Relaxed crystal structures

Be2NH (Pna21), relaxed in r2SCAN:
{"group": "Pna2_1", "cell": {"a": 5.175, "b": 5.318, "c": 4.385}, "sites": [["N", "4a", 0.1137, 0.1324, 0], ["H", "4a", 0.0505, 0.6282, 0.0113], ["Be", "4a", 0.0042, 0.1134, 0.3402], ["Be", "4a", 0.0866, 0.6501, 0.393]]}

SiBN2H (P21), relaxed in r2SCAN:
{"group": "P2_1", "cell": {"a": 5.352, "b": 4.564, "c": 5.476, "beta": 115.28}, "sites": [["Si", "2a", 0.1752, 0.26, 0.1198], ["N", "2a", 0.1572, 0.623, 0.0328], ["B", "2a", 0.3908, 0.7636, 0.0128], ["N", "2a", 0.3958, 0.0835, 0.0096], ["H", "2a", 0.2844, 0.2258, 0.4166]]}

SiNH (Iba2), relaxed in r2SCAN:
{"group": "Iba2", "cell": {"a": 5.524, "b": 11.524, "c": 4.861}, "sites": [["Si", "8c", 0.3492, 0.3074, 0.2815], ["N", "8c", 0.3762, 0.2745, 0.6271], ["H", "8c", 0.2995, 0.4323, 0.2403]]}
